Relaxed structures: Pb3HgTaP4

In Pb3HgTaP4 at 8 GPa, every Hg atom was replaced by Zn or Cd. Each began in the structure of Pb3HgTaP4, and the atoms and the lattice relaxed at 8 GPa within its symmetry.

Pb3ZnTaP4 (P-43m), at 8 GPa, relaxed in PBEsol:
{"group": "P-43m", "cell": {"a": 5.992}, "sites": [["P", "4e", 0.2223, 0.2223, 0.2223], ["Pb", "3c", 0, 0.5, 0.5], ["Ta", "1a", 0, 0, 0], ["Zn", "1b", 0.5, 0.5, 0.5]]}

Pb3CdTaP4 (P-43m), at 8 GPa, relaxed in PBEsol:
{"group": "P-43m", "cell": {"a": 6.053}, "sites": [["Cd", "1b", 0.5, 0.5, 0.5], ["P", "4e", 0.2201, 0.2201, 0.2201], ["Pb", "3c", 0, 0.5, 0.5], ["Ta", "1a", 0, 0, 0]]}
